Relaxed structures from a DFT study of the aqueous equilibrium [Al(C6H4O2)(H2O)4]⁺ ⇌ [Al(C6H4O2)(OH)(H2O)3] + H⁺; ligand, in any protonation state: catecholate

They can include metastable forms and fragments. Learned potentials proposed many of the starting structures.

A dissolved species (1 Al, 6 C, 12 H and 6 O atoms, charge +1, singlet), relaxed in B3LYP-D4 in a continuum of water:
25
pbc="F F F"
Al 1.198 -0.579 -0.246
O -0.191 -0.01 -1.295
C -1.155 0.543 -0.528
C -2.352 1.074 -1.01
C -3.282 1.624 -0.109
C -3.014 1.64 1.262
C -1.809 1.106 1.757
C -0.882 0.56 0.87
O 0.306 0.021 1.229
H -2.553 1.057 -2.085
H -4.219 2.039 -0.49
H -3.74 2.068 1.958
H -1.589 1.114 2.828
O 2.219 1.099 -0.425
O 2.127 -1.171 -1.835
O 2.722 -1.242 0.774
O 0.521 -2.429 -0.03
H -0.263 -2.525 0.537
H 3.098 1.105 -0.839
H 3.251 -0.615 1.296
H 2.784 -1.887 -1.797
H 2.602 -2.039 1.317
H 0.345 -2.947 -0.835
H 2.264 1.686 0.348
H 1.612 -1.291 -2.651

A dissolved species (1 Al, 6 C, 14 H and 7 O atoms, charge +1, singlet), relaxed in B3LYP-D4 in a continuum of water:
28
pbc="F F F"
Al 1.067 -0.551 -1.405
O 0.102 0.655 -0.483
C -0.506 0.881 0.682
C -0.305 2.089 1.374
C -0.969 2.367 2.572
C -1.857 1.434 3.115
C -2.071 0.222 2.45
C -1.409 -0.051 1.254
O -1.59 -1.246 0.581
H 0.388 2.814 0.938
H -0.789 3.318 3.081
H -2.382 1.641 4.051
H -2.759 -0.527 2.853
O -0.646 -1.35 -2.037
O 2.711 0.275 -0.689
O 1.068 -1.801 0.148
O 1.015 0.771 -2.882
O 2.103 -1.617 -2.39
H -2.257 -1.794 1.025
H -1.281 -1.403 -1.289
H -0.622 -2.229 -2.45
H 3.54 0.156 -1.182
H 2.666 1.208 -0.424
H 0.171 -1.977 0.505
H 1.485 -2.663 -0.013
H 1.128 0.429 -3.784
H 0.272 1.397 -2.902
H 1.726 -2.45 -2.7

A dissolved species (1 Al, 6 C, 12 H and 6 O atoms, charge +1, singlet), relaxed in B3LYP-D4 in a continuum of water:
25
pbc="F F F"
Al -0.656 -0.637 1.001
O -1.174 0.428 -0.397
C -0.092 0.844 -1.088
C -0.133 1.664 -2.217
C 1.066 2.03 -2.855
C 2.294 1.578 -2.365
C 2.345 0.752 -1.227
C 1.16 0.386 -0.588
O 1.087 -0.398 0.511
H -1.099 2.012 -2.593
H 1.032 2.672 -3.74
H 3.224 1.864 -2.865
H 3.3 0.394 -0.834
O -0.798 -2.342 -0.001
O -0.597 0.843 2.301
O -0.221 -1.801 2.505
O -2.509 -0.849 1.504
H -0.133 -2.476 -0.698
H -1.658 -2.573 -0.391
H 0.278 1.19 2.543
H -1.13 0.819 3.114
H 0.304 -1.448 3.243
H 0.114 -2.693 2.314
H -2.813 -1.646 1.97
H -3.192 -0.611 0.855

A dissolved species (1 Al, 6 C, 14 H and 7 O atoms, charge +1, singlet), relaxed in B3LYP-D4 in a continuum of water:
28
pbc="F F F"
Al -1.745 0.531 0.316
O -0.186 -0.176 0.883
C 1.066 -0.342 0.45
C 2.153 0.215 1.146
C 3.472 0.007 0.729
C 3.735 -0.768 -0.404
C 2.669 -1.328 -1.119
C 1.356 -1.118 -0.699
O 0.277 -1.634 -1.393
H 1.936 0.814 2.035
H 4.294 0.452 1.295
H 4.761 -0.939 -0.738
H 2.847 -1.934 -2.012
O -2.393 0.153 2.146
O -0.99 0.826 -1.51
O -2.287 -1.305 -0.235
O -1.103 2.318 0.868
O -3.304 1.286 -0.098
H 0.577 -2.192 -2.128
H -3.123 0.696 2.484
H -1.735 0.076 2.857
H -0.586 0.022 -1.901
H -1.619 1.175 -2.163
H -3.04 -1.409 -0.84
H -1.526 -1.768 -0.645
H -1.461 3.099 0.414
H -0.142 2.444 0.94
H -3.902 0.799 -0.677

A dissolved species (1 Al, 6 C, 14 H and 7 O atoms, charge +1, singlet), relaxed in B3LYP-D4 in a continuum of water:
28
pbc="F F F"
Al 0.07 0.183 -1.582
O -0.863 0.486 -0.069
C -0.635 0.115 1.202
C -0.394 1.076 2.197
C -0.2 0.714 3.535
C -0.24 -0.635 3.9
C -0.47 -1.61 2.922
C -0.664 -1.255 1.582
O -0.906 -2.246 0.677
H -0.372 2.127 1.895
H -0.019 1.486 4.287
H -0.093 -0.935 4.94
H -0.504 -2.67 3.186
O -0.523 -1.496 -1.819
O 0.82 1.998 -1.419
O 1.169 0.175 -3.245
O 1.738 -0.401 -0.698
O -1.33 0.958 -2.718
H -0.008 -2.096 -2.373
H -0.798 -1.943 -0.275
H 0.35 2.625 -0.845
H 1.14 2.487 -2.195
H 1.922 -0.439 -3.279
H 0.689 0.072 -4.084
H 2.169 0.211 -0.078
H 1.713 -1.269 -0.262
H -1.633 1.866 -2.547
H -2.128 0.415 -2.835

A dissolved species with 12 outer waters (1 Al, 6 C, 36 H and 18 O atoms, charge +1, singlet), relaxed in B3LYP-D4 in a continuum of water:
61
pbc="F F F"
Al -0.349 0.03 0.294
O -1.005 1.113 -1.1
C 0.009 1.665 -1.806
C -0.159 2.45 -2.947
C 0.97 2.977 -3.597
C 2.253 2.719 -3.107
C 2.428 1.926 -1.96
C 1.31 1.402 -1.311
O 1.365 0.613 -0.208
H -1.167 2.642 -3.323
H 0.838 3.592 -4.491
H 3.128 3.13 -3.616
H 3.426 1.713 -1.57
O -0.163 -1.525 -0.843
O -0.519 1.488 1.575
O 0.299 -1.055 1.736
O -2.157 -0.508 0.692
H 0.471 -1.507 -1.61
H -0.96 -2.056 -1.122
H 0.024 1.433 2.395
H -1.428 1.83 1.823
H 0.7 -0.57 2.498
H 0.91 -1.824 1.521
H -2.29 -1.445 1.019
H -2.765 -0.41 -0.079
O -2.904 2.525 2.053
H -3.051 2.737 1.094
H -3.574 1.861 2.274
O 5.331 0.083 0.509
H 5.831 -0.365 1.207
H 4.649 0.618 0.981
O 3.18 1.452 1.601
H 3.273 2.412 1.511
H 2.506 1.187 0.916
O 1.961 -3.007 1.129
H 2.539 -2.489 0.508
H 2.533 -3.247 1.875
O -2.573 -3.044 1.316
H -1.828 -3.5 1.736
H -3.373 -3.257 1.862
O -2.379 -2.889 -1.492
H -2.597 -3.084 -0.556
H -2.88 -2.073 -1.7
O 3.212 -1.34 -0.593
H 2.555 -0.62 -0.406
H 4.069 -0.963 -0.288
O -3.242 -0.232 -1.824
H -4.001 0.324 -2.054
H -2.45 0.358 -1.841
O -4.849 -3.547 2.718
H -4.832 -3.221 3.633
H -5.058 -4.491 2.8
O 1.314 0.76 3.448
H 2.125 1.059 2.967
H 1.487 0.841 4.398
O 1.643 -1.547 -2.843
H 2.406 -1.512 -2.223
H 1.637 -0.674 -3.268
O -2.969 2.943 -0.622
H -2.619 3.812 -0.87
H -2.237 2.304 -0.818

A dissolved species (1 Al, 6 C, 11 H and 6 O atoms, singlet), relaxed in B3LYP-D4 in a continuum of water:
24
pbc="F F F"
Al -1.268 0.821 0.429
O 0.148 -0.12 1.166
C 0.969 -0.59 0.207
C 2.126 -1.334 0.441
C 2.908 -1.771 -0.645
C 2.531 -1.462 -1.954
C 1.365 -0.713 -2.2
C 0.582 -0.275 -1.129
O -0.547 0.447 -1.243
H 2.413 -1.57 1.47
H 3.814 -2.354 -0.457
H 3.14 -1.803 -2.796
H 1.062 -0.466 -3.221
O -1.859 1.109 2.314
O -2.699 1.761 -0.085
O -0.163 2.518 0.615
O -2.363 -0.904 0.465
H -2.774 1.887 -1.039
H -0.656 3.335 0.792
H -1.86 -1.727 0.349
H -2.815 1.188 2.466
H -3.093 -0.942 -0.174
H 0.563 2.491 1.261
H -1.526 0.473 2.968

A dissolved species (1 Al, 6 C, 9 H and 5 O atoms, singlet), relaxed in B3LYP-D4 in a continuum of water:
21
pbc="F F F"
Al 1.487 -0.614 0.64
O -0.102 -0.03 1.281
C -0.993 0.189 0.283
C -2.298 0.645 0.463
C -3.125 0.833 -0.66
C -2.643 0.564 -1.944
C -1.327 0.102 -2.131
C -0.5 -0.087 -1.022
O 0.773 -0.526 -1.062
H -2.663 0.854 1.473
H -4.148 1.19 -0.522
H -3.289 0.711 -2.813
H -0.942 -0.11 -3.132
O 2.193 -0.36 2.475
O 2.73 0.758 0.188
O 2.174 -2.23 0.653
H 2.62 -1.121 2.901
H 2.891 0.984 -0.743
H 2.036 -2.737 -0.159
H 3.534 0.952 0.699
H 1.593 0.032 3.131

A dissolved species (1 Al, 6 C, 13 H and 7 O atoms, singlet), relaxed in B3LYP-D4 in a continuum of water:
27
pbc="F F F"
Al 0.127 -0.324 1.754
O 0.792 0.012 0.075
C 0.43 0.188 -1.195
C 1.422 0.439 -2.166
C 1.115 0.597 -3.52
C -0.214 0.511 -3.948
C -1.219 0.279 -3.004
C -0.921 0.124 -1.646
O -1.955 -0.134 -0.78
H 2.459 0.494 -1.823
H 1.917 0.784 -4.239
H -0.471 0.63 -5.004
H -2.268 0.215 -3.308
O -0.541 -0.73 3.642
O 1.491 -1.395 2.258
O 1.083 1.289 2.531
O -1.412 0.665 1.581
O -0.987 -1.901 1.148
H -1.104 -0.056 4.056
H 0.137 -0.969 4.295
H 2.136 -1.534 1.554
H 2.036 1.143 2.652
H 1 2.128 2.048
H -1.317 1.625 1.631
H -1.785 0.292 0.132
H -0.457 -2.688 0.939
H -1.493 -1.682 0.336

A dissolved species (1 Al, 6 C, 11 H and 6 O atoms, singlet), relaxed in B3LYP-D4 in a continuum of water:
24
pbc="F F F"
Al -1.305 0.718 0.377
O 0.152 -0.169 1.104
C 0.977 -0.618 0.139
C 2.16 -1.324 0.364
C 2.944 -1.74 -0.728
C 2.544 -1.449 -2.035
C 1.354 -0.737 -2.271
C 0.568 -0.319 -1.195
O -0.585 0.365 -1.299
H 2.464 -1.548 1.39
H 3.87 -2.294 -0.548
H 3.155 -1.774 -2.882
H 1.032 -0.504 -3.291
O -1.909 0.966 2.266
O -2.775 1.601 -0.129
O -0.259 2.459 0.545
O -2.315 -1.048 0.401
H -2.854 1.736 -1.081
H -0.774 3.266 0.709
H -3.274 -0.997 0.55
H -1.227 0.912 2.956
H -1.979 -1.724 1.012
H 0.474 2.466 1.184
H -2.437 1.758 2.46

A dissolved species (1 Al, 6 C, 11 H and 6 O atoms, singlet), relaxed in B3LYP-D4 in a continuum of water:
24
pbc="F F F"
Al 1.53 -0.595 -1.169
O 0.788 0.504 0.021
C -0.475 0.598 0.479
C -1.536 1.103 -0.283
C -2.824 1.19 0.263
C -3.059 0.772 1.576
C -2.007 0.261 2.349
C -0.728 0.172 1.802
O 0.308 -0.334 2.538
H -1.336 1.428 -1.307
H -3.642 1.587 -0.343
H -4.061 0.84 2.007
H -2.172 -0.074 3.376
O -0.032 -1.853 -1.195
O 1.259 -0.349 -2.892
O 2.49 -1.938 -0.547
O 3.086 0.709 -1.169
H 1.099 -0.314 1.968
H -0.257 -2.289 -0.356
H -0.869 -1.508 -1.549
H 1.76 0.36 -3.315
H 3.405 -1.74 -0.309
H 3.384 1.026 -0.299
H 3.89 0.443 -1.646

A dissolved species (1 Al, 6 C, 9 H and 5 O atoms, singlet), relaxed in B3LYP-D4 in a continuum of water:
21
pbc="F F F"
Al 1.491 -0.616 0.643
O -0.104 -0.043 1.28
C -0.992 0.177 0.28
C -2.299 0.625 0.457
C -3.122 0.815 -0.668
C -2.633 0.558 -1.952
C -1.314 0.106 -2.136
C -0.491 -0.086 -1.025
O 0.786 -0.516 -1.062
H -2.67 0.823 1.467
H -4.148 1.167 -0.532
H -3.277 0.708 -2.823
H -0.924 -0.098 -3.137
O 2.232 -0.38 2.468
O 2.733 0.758 0.198
O 2.155 -2.24 0.665
H 2.39 -1.192 2.979
H 2.864 1.015 -0.73
H 1.985 -2.761 -0.131
H 3.552 0.936 0.69
H 1.786 0.243 3.066

A dissolved species (1 Al, 6 C, 9 H and 5 O atoms, singlet), relaxed in B3LYP-D4 in a continuum of water:
21
pbc="F F F"
Al 1.483 -0.602 0.637
O -0.108 -0.029 1.282
C -1.001 0.192 0.286
C -2.309 0.636 0.47
C -3.137 0.827 -0.651
C -2.653 0.572 -1.937
C -1.334 0.122 -2.128
C -0.505 -0.068 -1.021
O 0.772 -0.494 -1.065
H -2.676 0.831 1.482
H -4.163 1.176 -0.51
H -3.301 0.72 -2.805
H -0.948 -0.08 -3.131
O 2.165 -0.33 2.477
O 2.757 0.741 0.182
O 2.156 -2.224 0.646
H 2.781 -0.986 2.844
H 2.938 0.943 -0.751
H 2.021 -2.724 -0.17
H 3.558 0.929 0.7
H 1.501 -0.15 3.164

A dissolved species with 12 outer waters (1 Al, 6 C, 35 H and 18 O atoms, singlet), relaxed in B3LYP-D4 in a continuum of water:
60
pbc="F F F"
Al -0.034 -0.536 0.374
O 1.072 -2.021 0.837
C 2.033 -2.22 -0.1
C 3.029 -3.191 -0.003
C 3.979 -3.317 -1.032
C 3.926 -2.474 -2.145
C 2.925 -1.494 -2.248
C 1.978 -1.364 -1.229
O 0.981 -0.456 -1.223
H 3.058 -3.845 0.873
H 4.76 -4.079 -0.956
H 4.666 -2.574 -2.944
H 2.875 -0.828 -3.113
O -0.997 -0.724 2.036
O -1.027 0.914 -0.124
O 1.308 0.58 1.305
O -1.371 -1.767 -0.348
H -0.736 1.283 -0.968
H 1.319 1.573 1.324
H -1.269 -2.728 -0.169
H -1.976 -0.538 2.023
H -1.877 -1.611 -1.197
H 1.79 0.218 2.074
H -0.628 -0.389 2.897
O -0.535 -4.187 0.657
H -1.018 -4.375 1.476
H 0.131 -3.495 0.901
O -2.733 -1.096 -2.521
H -3.202 -0.387 -2.03
H -1.969 -0.637 -2.958
O 1.695 2.228 -1.597
H 1.512 1.269 -1.457
H 1.627 2.626 -0.707
O -3.639 -0.264 1.922
H -3.786 0.188 1.056
H -3.955 0.361 2.593
O 2.196 -1.317 3.172
H 1.832 -1.764 2.362
H 3.099 -1.644 3.293
O 1.258 3.235 1.06
H 0.292 3.413 1.183
H 1.734 3.832 1.655
O -3.603 0.797 -0.628
H -2.615 0.814 -0.438
H -3.794 1.718 -0.877
O 0.102 -0.041 4.388
H 0.309 0.902 4.471
H 0.955 -0.47 4.147
O -0.472 0.074 -3.484
H -0.599 1.047 -3.398
H 0.097 -0.156 -2.707
O -1.447 3.189 1.078
H -1.31 2.253 0.724
H -1.945 3.097 1.904
O -0.622 2.834 -3.037
H -1.339 3.113 -2.426
H 0.193 2.755 -2.486
O -2.769 3.588 -1.33
H -2.373 3.598 -0.427
H -3.091 4.49 -1.479

A dissolved species with 12 outer waters (1 Al, 6 C, 33 H and 17 O atoms, singlet), relaxed in B3LYP-D4 in a continuum of water:
57
pbc="F F F"
Al -0.298 0.688 -0.155
O -1.98 1.091 0.481
C -2.915 1.178 -0.504
C -4.257 1.485 -0.301
C -5.121 1.534 -1.41
C -4.634 1.276 -2.695
C -3.277 0.968 -2.899
C -2.414 0.919 -1.803
O -1.1 0.639 -1.853
H -4.622 1.683 0.71
H -6.177 1.774 -1.261
H -5.31 1.315 -3.552
H -2.89 0.767 -3.902
O 0.327 0.988 1.633
O 0.872 2.002 -0.734
O 0.397 -0.95 -0.208
H 0.914 0.398 2.187
H 1.157 1.999 -1.701
H 0.178 -1.42 -1.032
H 1.663 2.288 -0.176
H -0.214 1.568 2.222
O 2.526 -0.708 -3.279
H 3.212 -1.004 -3.897
H 2.853 -0.934 -2.37
O 2.984 2.736 0.618
H 2.761 3.27 1.396
H 3.377 1.893 0.979
O 0.911 -2.702 1.722
H 0.038 -3 2.075
H 0.673 -2.065 0.989
O 3.065 -1.163 -0.658
H 3.214 -2.091 -0.361
H 2.103 -1.013 -0.454
O -1.665 -3.23 2.531
H -2.053 -2.32 2.501
H -1.802 -3.531 3.442
O 3.978 0.367 1.445
H 3.345 0.046 2.124
H 3.75 -0.18 0.653
O -2.757 -0.704 2.422
H -2.592 -0.241 3.257
H -2.453 -0.073 1.725
O 3.158 -3.701 0.497
H 2.313 -3.511 0.972
H 2.952 -4.438 -0.097
O 1.678 1.884 -3.23
H 2.048 0.968 -3.308
H 2.427 2.477 -3.392
O 1.897 -0.604 3.045
H 1.766 -0.617 4.005
H 1.564 -1.479 2.697
O -0.163 -1.604 -3.068
H -0.572 -0.758 -2.764
H 0.768 -1.361 -3.254
O -1.555 2.644 2.664
H -2.071 2.363 3.435
H -1.978 2.198 1.893
